Relaxed structures from a DFT study of these cases:
- MoOF4 adsorbed on a full inhibitor layer of (dimethylamino)trimethylsilane (bound by SiMe3(NMe2) + H* → SiC3H9* + C2H7N; 2.8 per nm²) on amorphous SiO2 with 4.1 OH per nm²
- the reaction MoOF4 → MoOF3* + F* at a full inhibitor layer of (dimethylamino)trimethylsilane (bound by SiMe3(NMe2) + H* → SiC3H9* + C2H7N; 2.8 per nm²) on amorphous SiO2 with 4.1 OH per nm²
- the reaction O-[C3H9Si]* + MoOF4 → O-MoOF3* + [C3H9Si]F at a full inhibitor layer of (dimethylamino)trimethylsilane (bound by SiMe3(NMe2) + H* → SiC3H9* + C2H7N; 2.8 per nm²) on amorphous SiO2 with 4.1 OH per nm²
- the reaction O-H* + MoOF4 → O-MoOF3* + HF at a full inhibitor layer of (dimethylamino)trimethylsilane (bound by SiMe3(NMe2) + H* → SiC3H9* + C2H7N; 2.8 per nm²) on amorphous SiO2 with 4.1 OH per nm²
- MoOF4 adsorbed on a full inhibitor layer of (dimethylamino)trimethylsilane (bound by SiMe3(NMe2) + H* → SiC3H9* + C2H7N; 2.8 per nm²), less one molecule per cell, on amorphous SiO2 with 4.1 OH per nm²
- the reaction MoOF4 → MoOF3* + F* at a full inhibitor layer of (dimethylamino)trimethylsilane (bound by SiMe3(NMe2) + H* → SiC3H9* + C2H7N; 2.8 per nm²), less one molecule per cell, on amorphous SiO2 with 4.1 OH per nm²
- the reaction O-H* + MoOF4 → O-MoOF3* + HF at a full inhibitor layer of (dimethylamino)trimethylsilane (bound by SiMe3(NMe2) + H* → SiC3H9* + C2H7N; 2.8 per nm²), less one molecule per cell, on amorphous SiO2 with 4.1 OH per nm²
- the reaction O-[C3H9Si]* + MoOF4 → O-MoOF3* + [C3H9Si]F at a full inhibitor layer of (dimethylamino)trimethylsilane (bound by SiMe3(NMe2) + H* → SiC3H9* + C2H7N; 2.8 per nm²), less one molecule per cell, on amorphous SiO2 with 4.1 OH per nm²

They can include metastable forms and reference structures, such as a clean host or a free molecule. Learned potentials proposed many of the starting structures, and made any amorphous part.

A slab (C12F4H44MoO61Si33), relaxed in r2SCAN+rVV10 with the first 34 atoms held:
155
Lattice="12.0481 0 0 -0.1842 12.0409 0 0 0 35" pbc="T T F"
H 6.495 8.504 6
H 1.397 2.37 6.221
H 5.891 4.253 6.189
H 11.44 11.547 6.236
O 0.269 11.591 6.618
O 0.771 2.226 6.933
O 8.161 3.645 7.092
H 10.633 4.226 7.212
Si 6.606 3.958 7.436
Si 6.571 8.685 7.449
Si 0.771 0.764 7.654
O 7.192 10.182 7.743
H 2.94 4.14 7.884
Si 9.444 3.98 8.027
O 5.941 2.668 8.147
O 7.549 7.546 8.092
O 5.076 8.57 8.086
O 2.237 0.405 8.21
O 6.488 5.182 8.481
O 9.145 0.083 8.704
O 11.695 0.874 8.784
O 9.067 5.368 8.81
O 3.884 10.753 8.875
O 9.703 2.679 8.951
Si 7.654 6.183 8.968
Si 7.948 10.878 9.001
Si 3.326 0.06 9.346
Si 10.2 1.178 9.301
Si 4.285 9.267 9.312
O 8.806 9.659 9.647
O 2.968 8.441 9.835
O 6.863 11.426 10.101
O 5.329 9.28 10.562
O 2.308 11.819 10.685
Si 3.007 4.299 9.329
O 3.02 5.895 9.455
O 4.472 1.162 9.662
Si 5.357 2.518 9.658
O 4.372 3.742 9.99
O 1.794 3.606 10.154
O 7.302 6.458 10.516
Si 2.854 7.019 10.573
O 6.544 2.643 10.762
O 10.335 1.099 10.91
Si 9.216 9.492 11.212
O 1.413 6.775 11.278
O 10.683 10.06 11.502
O 11.746 3.256 11.581
O 4.146 7.027 11.573
Si 1.314 3.318 11.679
O 9.027 7.972 11.703
Si 7.111 11.475 11.718
O 9.044 3.177 11.771
Si 10.453 2.36 11.938
Si 7.694 7.079 11.942
Si 4.982 8.391 11.911
Si 7.596 2.463 11.977
Si 2.008 0.299 12.129
O 7.89 0.878 12.075
O 8.2 10.37 12.097
O 1.996 1.931 12.214
O 0.32 11.856 12.392
O 6.425 7.96 12.522
O 1.73 4.576 12.647
Si 1.183 6.116 12.752
Si 11.39 10.658 12.83
O 5.911 11.207 12.777
O 4.006 9.231 12.881
O 8.013 5.957 13.043
O 2.776 11.607 13.219
O 10.691 1.853 13.445
O 7.051 2.867 13.45
O 11.728 6.092 13.361
O 0.205 9.398 13.365
O 1.938 7.212 13.702
Si 3.36 10.273 13.939
O 10.339 11.312 13.903
Si 1.129 8.491 14.344
Si 5.92 11.312 14.419
Si 10.199 0.764 14.534
Si 8.331 6.16 14.634
H 4.844 4.594 14.721
H 6.635 7.587 14.684
O 6.079 0.83 14.814
O 8.644 1.137 14.826
Si 7.243 1.945 14.788
H 4.103 2.99 14.798
O 9.721 6.993 14.768
Si 11.256 6.525 14.881
O 2.265 9.514 14.86
H 1.818 0.616 14.994
O 4.515 10.725 14.954
O 7.1 10.498 15.148
O 7.088 6.987 15.288
C 4.382 3.864 15.392
O 8.621 4.803 15.42
O 0.096 7.815 15.384
H 7.938 4.189 15.744
H 1.63 2.18 15.77
H 3.46 4.306 15.779
O 10.946 0.914 15.94
O 11.529 5.333 15.911
C 1.71 1.107 15.962
O 6.983 2.881 16.083
H 11.651 10.184 16.065
H 9.614 9.299 16.219
H 2.629 0.917 16.52
Si 0.215 0.451 16.843
Si 5.534 3.417 16.783
Si 7.396 10.239 16.777
H 8.564 8.086 16.938
H 5.61 8.513 17.016
C 8.858 9.133 16.986
H 1.06 10.256 17.047
C 0.043 10.637 16.952
H 6.329 5.726 17.217
H 8.817 0.284 17.342
H 4.735 1.122 17.297
H 1.563 3.638 17.391
H 7.08 0.531 17.516
H 10.252 3.097 17.465
F 2.829 8.353 17.533
C 5.875 9.437 17.532
H 5.047 10.148 17.466
Si 11.632 5.158 17.56
H 2.029 5.325 17.634
C 7.701 11.851 17.657
C 5.988 4.883 17.821
H 11.513 10.282 17.808
C 4.855 2.055 17.852
C 1.311 4.553 17.928
H 9.317 4.505 17.956
H 9.316 9.322 17.959
C 10.276 3.998 18.082
H 0.102 7.533 18.062
H 3.872 2.344 18.236
H 10.422 7.226 18.214
H 5.121 5.218 18.397
C 11.411 6.805 18.402
F 2.999 10.744 18.43
H 6.776 4.625 18.533
C 0.057 1.117 18.572
H 6.113 9.208 18.575
H 5.501 1.863 18.711
H 0.187 2.194 18.651
H 7.774 11.65 18.731
H 11.134 0.859 19.001
H 1.448 4.365 18.996
H 10.37 3.699 19.128
H 0.826 0.639 19.187
Mo 3.259 9.069 19.177
H 11.52 6.687 19.484
F 4.218 7.522 19.488
O 1.882 8.844 20.065
F 4.406 9.898 20.363

A slab (C12F4H44MoO61Si33), relaxed in r2SCAN+rVV10 with the first 34 atoms held:
155
Lattice="12.0481 0 0 -0.1842 12.0409 0 0 0 35" pbc="T T F"
H 6.495 8.504 6
H 1.397 2.37 6.221
H 5.891 4.253 6.189
H 11.44 11.547 6.236
O 0.269 11.591 6.618
O 0.771 2.226 6.933
O 8.161 3.645 7.092
H 10.633 4.226 7.212
Si 6.606 3.958 7.436
Si 6.571 8.685 7.449
Si 0.771 0.764 7.654
O 7.192 10.182 7.743
H 2.94 4.14 7.884
Si 9.444 3.98 8.027
O 5.941 2.668 8.147
O 7.549 7.546 8.092
O 5.076 8.57 8.086
O 2.237 0.405 8.21
O 6.488 5.182 8.481
O 9.145 0.083 8.704
O 11.695 0.874 8.784
O 9.067 5.368 8.81
O 3.884 10.753 8.875
O 9.703 2.679 8.951
Si 7.654 6.183 8.968
Si 7.948 10.878 9.001
Si 3.326 0.06 9.346
Si 10.2 1.178 9.301
Si 4.285 9.267 9.312
O 8.806 9.659 9.647
O 2.968 8.441 9.835
O 6.863 11.426 10.101
O 5.329 9.28 10.562
O 2.308 11.819 10.685
Si 3.008 4.298 9.328
O 3.025 5.895 9.453
O 4.472 1.161 9.663
Si 5.357 2.517 9.658
O 4.371 3.74 9.991
O 1.792 3.606 10.151
O 7.297 6.457 10.515
Si 2.856 7.018 10.57
O 6.546 2.645 10.759
O 10.332 1.097 10.91
Si 9.21 9.49 11.215
O 1.413 6.769 11.271
O 10.682 10.044 11.512
O 11.747 3.249 11.582
O 4.144 7.029 11.574
Si 1.314 3.313 11.675
O 9.019 7.971 11.704
Si 7.108 11.481 11.718
O 9.047 3.178 11.77
Si 10.452 2.356 11.94
Si 7.685 7.081 11.941
Si 4.98 8.394 11.912
Si 7.597 2.468 11.974
Si 1.999 0.294 12.128
O 7.89 0.883 12.076
O 8.196 10.373 12.096
O 1.996 1.927 12.211
O 0.305 11.86 12.377
O 6.421 7.964 12.523
O 1.73 4.569 12.645
Si 1.184 6.109 12.744
Si 11.387 10.657 12.832
O 5.9 11.223 12.771
O 4.004 9.241 12.874
O 8.001 5.957 13.041
O 2.743 11.598 13.237
O 10.686 1.852 13.449
O 7.05 2.883 13.444
O 11.729 6.089 13.352
O 0.223 9.413 13.376
O 1.94 7.202 13.695
Si 3.36 10.27 13.943
O 10.331 11.313 13.899
Si 1.139 8.482 14.341
Si 5.912 11.336 14.413
Si 10.182 0.761 14.533
Si 8.333 6.162 14.627
H 4.137 3.133 14.748
O 9.722 6.999 14.748
H 6.68 7.642 14.749
O 6.056 0.859 14.798
O 8.631 1.152 14.827
Si 7.23 1.962 14.784
H 4.868 4.744 14.766
H 1.863 0.955 14.941
Si 11.254 6.524 14.868
O 2.292 9.478 14.868
O 4.512 10.74 14.951
O 7.108 10.544 15.131
O 7.109 6.988 15.311
C 4.4 3.977 15.391
O 8.63 4.801 15.403
O 0.101 7.807 15.379
H 1.294 2.502 15.559
H 7.944 4.192 15.732
H 3.468 4.392 15.783
O 10.919 0.888 15.949
C 1.614 1.499 15.853
O 11.499 5.324 15.897
H 0.074 10.31 16.018
O 6.968 2.903 16.077
H 9.822 9.935 16.218
H 2.536 1.59 16.429
H 9.022 8.403 16.527
Si 0.273 0.623 16.795
Si 5.532 3.469 16.775
Si 7.457 10.301 16.757
C 9.085 9.438 16.852
C 0.38 10.833 16.921
H 5.885 8.383 17.002
H 1.439 10.623 17.087
H 4.62 1.204 17.271
H 6.436 5.731 17.264
H 8.651 0.462 17.361
H 10.198 3.03 17.386
H 6.894 0.512 17.53
H 1.505 3.733 17.492
Si 11.502 5.15 17.55
C 6.062 9.328 17.518
H 5.139 9.913 17.501
H 1.881 5.442 17.697
O 2.492 8.03 17.748
H 11.856 10.409 17.748
C 7.591 11.926 17.661
C 4.8 2.124 17.832
C 6.012 4.909 17.844
H 9.213 4.397 17.897
H 9.458 9.457 17.879
C 10.187 3.92 18.018
C 1.194 4.646 18.001
H 11.703 7.599 17.973
H 3.843 2.464 18.24
H 10.052 7.041 18.215
H 5.127 5.292 18.361
C 11.101 6.777 18.366
C 0.096 1.226 18.545
H 6.734 4.611 18.608
H 6.295 9.1 18.562
H 5.45 1.887 18.677
H 0.109 2.305 18.662
H 7.68 11.713 18.731
H 11.217 0.845 18.983
H 0.926 0.812 19.127
H 10.283 3.605 19.06
H 1.31 4.496 19.076
Mo 2.592 8.44 19.347
H 11.271 6.711 19.444
F 3.245 10.166 19.357
F 0.98 9.196 19.816
F 4.264 7.929 19.921
F 1.987 6.946 20.245

A slab (C12F4H44MoO61Si33), relaxed in r2SCAN+rVV10 with the first 34 atoms held:
155
Lattice="12.0481 0 0 -0.1842 12.0409 0 0 0 35" pbc="T T F"
H 6.495 8.504 6
H 1.397 2.37 6.221
H 5.891 4.253 6.189
H 11.44 11.547 6.236
O 0.269 11.591 6.618
O 0.771 2.226 6.933
O 8.161 3.645 7.092
H 10.633 4.226 7.212
Si 6.606 3.958 7.436
Si 6.571 8.685 7.449
Si 0.771 0.764 7.654
O 7.192 10.182 7.743
H 2.94 4.14 7.884
Si 9.444 3.98 8.027
O 5.941 2.668 8.147
O 7.549 7.546 8.092
O 5.076 8.57 8.086
O 2.237 0.405 8.21
O 6.488 5.182 8.481
O 9.145 0.083 8.704
O 11.695 0.874 8.784
O 9.067 5.368 8.81
O 3.884 10.753 8.875
O 9.703 2.679 8.951
Si 7.654 6.183 8.968
Si 7.948 10.878 9.001
Si 3.326 0.06 9.346
Si 10.2 1.178 9.301
Si 4.285 9.267 9.312
O 8.806 9.659 9.647
O 2.968 8.441 9.835
O 6.863 11.426 10.101
O 5.329 9.28 10.562
O 2.308 11.819 10.685
Si 3.006 4.3 9.329
O 3.019 5.896 9.455
O 4.471 1.162 9.662
Si 5.356 2.518 9.658
O 4.371 3.743 9.989
O 1.793 3.607 10.153
O 7.302 6.458 10.516
Si 2.854 7.019 10.573
O 6.542 2.644 10.764
O 10.333 1.099 10.909
Si 9.215 9.492 11.213
O 1.413 6.776 11.278
O 10.683 10.059 11.502
O 11.745 3.255 11.578
O 4.146 7.027 11.572
Si 1.312 3.319 11.678
O 9.025 7.972 11.704
Si 7.111 11.476 11.718
O 9.043 3.177 11.767
Si 10.451 2.36 11.937
Si 7.694 7.079 11.942
Si 4.982 8.392 11.912
Si 7.596 2.464 11.978
Si 2.006 0.3 12.128
O 7.889 0.879 12.074
O 8.2 10.37 12.097
O 1.996 1.933 12.213
O 0.316 11.86 12.386
O 6.423 7.958 12.523
O 1.726 4.576 12.647
Si 1.181 6.116 12.752
Si 11.391 10.659 12.828
O 5.91 11.207 12.777
O 4.005 9.232 12.881
O 8.013 5.955 13.041
O 2.77 11.605 13.219
O 10.688 1.854 13.443
O 11.725 6.095 13.358
O 0.213 9.402 13.358
O 7.054 2.867 13.453
O 1.937 7.211 13.704
Si 3.358 10.273 13.939
O 10.342 11.312 13.903
Si 1.129 8.493 14.342
Si 5.918 11.312 14.418
Si 10.201 0.763 14.533
Si 8.331 6.155 14.633
H 6.626 7.569 14.684
O 6.08 0.831 14.811
O 8.644 1.13 14.828
Si 7.247 1.943 14.789
H 4.128 3.015 14.794
H 4.863 4.623 14.75
O 9.717 6.993 14.768
Si 11.255 6.528 14.878
O 2.267 9.511 14.861
H 1.877 0.601 15.024
O 4.512 10.73 14.952
O 7.096 10.494 15.148
O 7.084 6.974 15.289
C 4.399 3.88 15.405
O 8.629 4.798 15.417
O 0.09 7.822 15.378
H 1.592 2.189 15.722
H 7.949 4.182 15.744
H 3.473 4.313 15.793
O 10.95 0.918 15.937
O 11.534 5.339 15.909
C 1.714 1.13 15.963
O 6.992 2.877 16.088
H 11.651 10.193 16.06
H 9.6 9.275 16.221
H 2.621 1.011 16.559
Si 0.221 0.459 16.838
Si 5.547 3.415 16.793
Si 7.382 10.227 16.777
C 0.052 10.645 16.944
H 8.555 8.075 16.973
H 5.605 8.495 16.999
C 8.847 9.123 16.995
H 1.07 10.266 17.028
H 6.394 5.702 17.245
H 4.727 1.123 17.294
H 8.813 0.254 17.365
H 1.581 3.655 17.39
H 5.026 10.127 17.44
H 7.077 0.527 17.5
H 10.263 3.113 17.486
F 2.786 8.344 17.534
C 5.857 9.421 17.518
Si 11.647 5.174 17.559
H 2.042 5.346 17.619
C 7.684 11.836 17.662
C 6.009 4.873 17.842
H 11.532 10.29 17.806
C 4.861 2.05 17.855
C 1.328 4.573 17.922
H 9.335 4.525 17.975
H 0.13 7.546 18.046
H 9.31 9.335 17.962
C 10.294 4.018 18.096
H 10.446 7.253 18.189
H 3.885 2.346 18.251
H 5.131 5.236 18.383
C 11.431 6.827 18.389
F 2.99 10.724 18.456
C 0.067 1.126 18.566
H 0.199 2.204 18.638
H 6.763 4.597 18.583
H 6.083 9.195 18.564
H 5.513 1.844 18.707
H 7.73 11.638 18.738
H 11.145 0.872 18.999
H 1.471 4.394 18.991
H 10.396 3.726 19.144
H 0.839 0.652 19.18
Mo 3.24 9.038 19.183
H 11.532 6.72 19.473
F 4.188 7.479 19.463
O 1.868 8.816 20.079
F 4.408 9.842 20.366

A slab (C12H44O60Si33), relaxed in r2SCAN+rVV10 with the first 34 atoms held:
149
Lattice="12.0481 0 0 -0.1842 12.0409 0 0 0 27.5" pbc="T T F"
H 6.495 8.504 6
H 1.397 2.37 6.221
H 5.891 4.253 6.189
H 11.44 11.547 6.235
O 0.269 11.591 6.618
O 0.771 2.226 6.933
O 8.161 3.645 7.092
H 10.633 4.226 7.212
Si 6.606 3.958 7.436
Si 6.571 8.685 7.449
Si 0.771 0.764 7.654
O 7.192 10.182 7.743
H 2.94 4.14 7.884
Si 9.444 3.98 8.027
O 5.941 2.668 8.148
O 7.549 7.546 8.092
O 5.076 8.57 8.086
O 2.237 0.405 8.21
O 6.488 5.182 8.481
O 9.145 0.083 8.704
O 11.695 0.874 8.784
O 9.067 5.368 8.81
O 3.884 10.753 8.875
O 9.703 2.679 8.951
Si 7.654 6.183 8.968
Si 7.948 10.878 9
Si 3.326 0.06 9.347
Si 10.2 1.178 9.301
Si 4.285 9.267 9.312
O 8.806 9.659 9.647
O 2.968 8.441 9.835
O 6.863 11.426 10.101
O 5.329 9.28 10.562
O 2.308 11.819 10.685
Si 3.008 4.298 9.328
O 3.025 5.895 9.454
O 4.472 1.161 9.663
Si 5.357 2.517 9.658
O 4.371 3.741 9.991
O 1.793 3.606 10.151
O 7.296 6.458 10.514
Si 2.856 7.018 10.571
O 6.546 2.645 10.76
O 10.334 1.098 10.91
Si 9.209 9.491 11.215
O 1.413 6.769 11.272
O 10.681 10.046 11.509
O 11.747 3.251 11.582
O 4.143 7.03 11.575
Si 1.315 3.314 11.675
O 9.019 7.971 11.703
Si 7.107 11.481 11.719
O 9.048 3.178 11.769
Si 10.453 2.356 11.94
Si 7.686 7.081 11.94
Si 4.981 8.395 11.912
Si 7.599 2.467 11.974
Si 1.998 0.295 12.127
O 7.892 0.883 12.074
O 8.194 10.372 12.097
O 1.997 1.927 12.211
O 0.304 11.862 12.374
O 6.421 7.962 12.524
O 1.733 4.57 12.644
Si 1.186 6.109 12.745
Si 11.388 10.658 12.829
O 5.901 11.225 12.773
O 4.006 9.241 12.877
O 8.005 5.955 13.037
O 2.742 11.598 13.235
O 10.688 1.851 13.449
O 7.054 2.879 13.446
O 11.733 6.086 13.357
O 0.226 9.413 13.367
O 1.942 7.204 13.695
Si 3.358 10.272 13.943
O 10.336 11.311 13.9
Si 1.139 8.485 14.337
Si 5.909 11.336 14.416
Si 10.189 0.759 14.533
Si 8.342 6.152 14.622
O 9.725 6.997 14.748
O 6.06 0.858 14.803
O 8.636 1.143 14.826
Si 7.237 1.957 14.784
H 4.14 3.181 14.779
H 4.919 4.769 14.778
H 6.672 7.613 14.757
H 1.869 0.933 14.942
Si 11.258 6.527 14.872
O 2.289 9.482 14.87
O 4.507 10.746 14.952
O 7.099 10.538 15.136
O 7.114 6.964 15.315
C 4.436 4.021 15.413
O 8.652 4.787 15.388
O 0.102 7.813 15.378
H 1.336 2.481 15.588
H 7.97 4.177 15.722
H 3.522 4.467 15.815
O 10.931 0.887 15.946
C 1.635 1.466 15.864
O 11.51 5.335 15.908
O 6.988 2.898 16.08
H 0.045 10.285 16.06
H 9.815 9.958 16.212
H 2.56 1.527 16.439
H 9.028 8.415 16.501
Si 0.278 0.61 16.802
Si 5.567 3.485 16.788
C 9.086 9.446 16.842
Si 7.449 10.294 16.762
H 5.958 8.327 17.04
C 0.353 10.817 16.957
H 1.399 10.575 17.15
H 4.631 1.229 17.27
H 6.539 5.712 17.299
H 8.629 0.463 17.361
H 10.229 3.028 17.386
H 6.873 0.502 17.539
H 1.551 3.808 17.491
C 6.077 9.295 17.528
H 5.123 9.824 17.478
Si 11.503 5.164 17.561
C 7.574 11.921 17.666
C 4.81 2.145 17.836
H 1.868 5.519 17.782
H 11.803 10.421 17.781
H 9.221 4.384 17.875
C 6.084 4.901 17.87
H 9.464 9.451 17.867
C 10.198 3.919 18.015
C 1.2 4.689 18.029
H 11.738 7.594 18.061
H 3.851 2.492 18.232
H 10.054 7.077 18.167
H 5.21 5.309 18.385
C 11.083 6.783 18.382
C 0.102 1.247 18.541
H 0.157 2.327 18.637
H 6.792 4.57 18.634
H 6.302 9.109 18.582
H 5.449 1.903 18.688
H 7.67 11.71 18.736
H 11.206 0.913 18.977
H 0.91 0.815 19.139
H 10.28 3.609 19.059
H 1.296 4.494 19.1
H 11.173 6.68 19.467

A slab (C12H44O60Si33), relaxed in r2SCAN+rVV10 with the first 34 atoms held:
149
Lattice="12.0481 0 0 -0.1842 12.0409 0 0 0 27.5" pbc="T T F"
H 6.495 8.504 6
H 1.397 2.37 6.221
H 5.891 4.253 6.189
H 11.44 11.547 6.235
O 0.269 11.591 6.618
O 0.771 2.226 6.933
O 8.161 3.645 7.092
H 10.633 4.226 7.212
Si 6.606 3.958 7.436
Si 6.571 8.685 7.449
Si 0.771 0.764 7.654
O 7.192 10.182 7.743
H 2.94 4.14 7.884
Si 9.444 3.98 8.027
O 5.941 2.668 8.148
O 7.549 7.546 8.092
O 5.076 8.57 8.086
O 2.237 0.405 8.21
O 6.488 5.182 8.481
O 9.145 0.083 8.704
O 11.695 0.874 8.784
O 9.067 5.368 8.81
O 3.884 10.753 8.875
O 9.703 2.679 8.951
Si 7.654 6.183 8.968
Si 7.948 10.878 9
Si 3.326 0.06 9.347
Si 10.2 1.178 9.301
Si 4.285 9.267 9.312
O 8.806 9.659 9.647
O 2.968 8.441 9.835
O 6.863 11.426 10.101
O 5.329 9.28 10.562
O 2.308 11.819 10.685
Si 3.009 4.309 9.331
O 3.008 5.902 9.485
O 4.468 1.165 9.662
Si 5.356 2.518 9.657
O 4.372 3.745 9.989
O 1.789 3.62 10.151
O 7.349 6.455 10.53
Si 2.844 7.033 10.598
O 6.549 2.636 10.755
O 10.352 1.093 10.906
Si 9.205 9.5 11.212
O 1.404 6.788 11.323
O 10.681 10.083 11.434
O 11.76 3.27 11.602
O 4.127 7.049 11.604
O 9.061 3.186 11.741
Si 1.333 3.338 11.682
O 9.049 7.988 11.736
Si 7.111 11.498 11.711
Si 10.464 2.359 11.913
Si 5.001 8.398 11.928
Si 7.609 2.469 11.965
Si 7.724 7.076 11.974
Si 2.011 0.328 12.121
O 7.932 0.89 12.066
O 8.176 10.369 12.09
O 2.03 1.96 12.209
O 0.296 11.943 12.342
O 6.436 7.931 12.517
O 1.757 4.589 12.658
Si 11.389 10.712 12.741
O 5.869 11.299 12.727
Si 1.205 6.123 12.803
O 4.03 9.27 12.888
O 8.112 5.947 13.046
O 0.284 9.491 13.24
O 2.745 11.645 13.24
O 10.669 1.89 13.443
O 7.065 2.898 13.426
O 11.788 6.021 13.514
O 1.921 7.263 13.734
O 10.277 11.324 13.767
Si 3.383 10.321 13.936
H 10.05 3.815 14.135
Si 1.126 8.593 14.287
Si 5.925 11.39 14.374
Si 10.168 0.735 14.482
H 4.19 3.047 14.533
Si 8.664 5.609 14.534
O 9.326 4.131 14.679
H 4.846 4.679 14.735
O 6.101 0.901 14.789
Si 7.268 2.023 14.8
O 8.65 1.172 14.858
O 2.278 9.564 14.857
O 4.53 10.803 14.944
Si 11.375 6.567 15.023
O 9.775 6.721 14.967
O 7.146 10.562 14.984
H 1.546 1.863 15.093
C 4.35 3.854 15.253
O 0.01 8.029 15.308
H 3.365 4.2 15.574
O 7.456 5.638 15.598
H 9.566 8.98 15.74
O 10.99 0.722 15.837
H 0.724 3.233 15.853
H 7.321 4.754 15.977
C 1.236 2.288 16.053
O 6.927 2.945 16.091
H 6.518 7.742 16.143
O 11.937 5.627 16.209
H 2.865 6.324 16.306
Si 7.469 10.006 16.527
H 1.377 11.132 16.452
H 2.148 2.503 16.608
C 9.27 9.59 16.591
H 9.888 10.491 16.596
Si 5.381 3.295 16.698
H 5.315 8.854 16.817
H 4.434 0.992 16.915
Si 0.132 1.069 16.918
H 2.323 7.897 16.888
C 6.364 8.55 16.859
C 2.386 6.838 17.142
C 0.875 11.551 17.326
H 7.788 0.252 17.508
H 5.835 5.619 17.506
H 9.489 9.024 17.5
C 4.668 1.822 17.583
Si 0.721 6.12 17.587
H 0.205 10.787 17.727
C 7.084 11.361 17.747
H 6.012 11.564 17.778
H 6.556 8.142 17.856
H 11.622 8.291 17.913
C 5.605 4.652 17.953
H 3.059 6.756 18.001
H 3.749 2.122 18.096
H 1.643 11.747 18.08
H 10.686 2.559 18.216
H 1.518 3.842 18.229
H 5.361 1.47 18.349
C 11.289 1.675 18.434
H 4.678 4.758 18.524
C 11.743 7.379 18.498
H 6.398 4.402 18.663
C 0.964 4.653 18.7
H 10.75 6.988 18.733
H 10.608 0.885 18.766
H 7.389 11.057 18.753
H 0.013 4.255 19.052
H 11.96 1.906 19.263
H 0.18 7.646 19.441
H 1.531 4.981 19.576

A slab (C12F4H44MoO61Si33), relaxed in r2SCAN+rVV10 with the first 34 atoms held:
155
Lattice="12.0481 0 0 -0.1842 12.0409 0 0 0 35" pbc="T T F"
H 6.495 8.504 6
H 1.397 2.37 6.221
H 5.891 4.253 6.189
H 11.44 11.547 6.236
O 0.269 11.591 6.618
O 0.771 2.226 6.933
O 8.161 3.645 7.092
H 10.633 4.226 7.212
Si 6.606 3.958 7.436
Si 6.571 8.685 7.449
Si 0.771 0.764 7.654
O 7.192 10.182 7.743
H 2.94 4.14 7.884
Si 9.444 3.98 8.027
O 5.941 2.668 8.148
O 7.549 7.546 8.092
O 5.076 8.57 8.086
O 2.237 0.405 8.21
O 6.488 5.182 8.481
O 9.145 0.083 8.704
O 11.695 0.874 8.784
O 9.067 5.368 8.81
O 3.884 10.753 8.875
O 9.703 2.679 8.951
Si 7.654 6.183 8.968
Si 7.948 10.878 9.001
Si 3.326 0.06 9.346
Si 10.2 1.178 9.301
Si 4.285 9.267 9.312
O 8.806 9.659 9.647
O 2.968 8.441 9.835
O 6.863 11.426 10.101
O 5.329 9.28 10.562
O 2.308 11.819 10.685
Si 3.005 4.311 9.333
O 3.004 5.905 9.484
O 4.465 1.165 9.658
Si 5.351 2.516 9.653
O 4.372 3.746 9.988
O 1.788 3.632 10.161
O 7.326 6.448 10.535
Si 2.846 7.033 10.599
O 6.537 2.612 10.758
O 10.367 1.108 10.904
Si 9.215 9.471 11.209
O 1.421 6.799 11.349
O 10.698 10.022 11.451
O 11.75 3.304 11.608
O 4.134 7.048 11.601
O 9.053 3.169 11.68
Si 1.319 3.352 11.688
O 9.023 7.957 11.737
Si 7.126 11.472 11.706
Si 7.627 2.444 11.936
Si 10.466 2.378 11.926
Si 4.974 8.416 11.924
Si 7.668 7.094 11.974
Si 2.003 0.323 12.122
O 7.932 0.864 12.079
O 8.201 10.355 12.084
O 1.988 1.954 12.201
O 0.305 11.891 12.352
O 6.41 7.978 12.521
O 1.771 4.595 12.673
O 5.897 11.226 12.726
Si 1.252 6.142 12.835
Si 11.394 10.668 12.761
O 3.987 9.285 12.86
O 7.93 5.981 13.118
O 2.761 11.667 13.245
O 0.294 9.45 13.265
O 10.698 1.829 13.418
O 7.119 2.879 13.411
H 4.549 2.639 13.588
O 11.856 6.085 13.568
O 1.997 7.274 13.76
O 10.274 11.282 13.781
Si 3.393 10.339 13.936
O 9.683 4.335 14.153
Si 1.18 8.595 14.312
H 5.582 5.386 14.446
Si 8.815 5.668 14.419
Si 5.988 11.296 14.367
Si 10.216 0.713 14.484
H 3.154 3.181 14.495
C 4.083 2.61 14.574
O 6.218 0.799 14.782
H 3.831 1.58 14.813
Si 7.292 1.986 14.771
O 9.769 6.934 14.783
O 8.723 1.236 14.921
H 9.995 3.86 14.935
O 2.304 9.592 14.878
O 4.571 10.766 14.933
Si 11.349 6.663 15.024
O 7.196 10.458 14.989
H 3.959 5.501 15.093
H 1.181 2.471 15.19
C 4.993 5.266 15.36
O 0.099 8.042 15.377
O 11.087 0.673 15.809
O 7.958 5.406 15.796
O 6.745 2.998 15.949
Si 5.065 3.482 15.889
H 5.324 6 16.09
H 9.677 9.076 16.11
C 0.879 2.697 16.217
H 0.145 3.501 16.18
H 6.844 7.692 16.157
H 1.929 11.859 16.152
O 11.588 5.709 16.299
Si 7.458 10.03 16.589
H 1.76 3.058 16.747
F 9.463 3.432 16.654
H 5.448 8.598 16.747
H 9.829 10.727 16.721
H 2.514 5.471 16.765
C 9.276 9.793 16.828
Si 0.161 1.137 16.924
H 2.353 7.226 16.86
C 6.523 8.449 16.876
C 1.297 11.874 17.042
H 0.871 10.875 17.164
Mo 8.075 4.485 17.405
C 2.141 6.291 17.382
H 7.552 0.287 17.545
H 3.853 2.076 17.497
H 5.757 11.594 17.524
C 4.401 3.018 17.57
C 6.819 11.394 17.691
Si 0.331 6.056 17.751
H 9.466 9.406 17.833
H 2.13 0.021 17.902
H 6.692 8.048 17.878
H 11.754 8.459 17.887
H 3.727 3.778 17.97
F 6.398 5.045 17.957
H 5.207 2.883 18.291
O 9.011 5.498 18.333
H 2.724 6.293 18.308
C 11.31 1.253 18.547
H 10.453 1.925 18.49
F 7.858 3.009 18.52
C 11.67 7.586 18.534
H 0.805 3.807 18.704
H 6.938 11.109 18.74
H 10.933 0.258 18.805
H 10.621 7.448 18.8
H 11.147 4.217 18.882
C 0.111 4.621 18.91
H 11.955 1.583 19.363
H 0.173 7.795 19.456
H 0.297 4.965 19.932
H 7.98 3.471 27.95
F 8.046 3.617 28.857
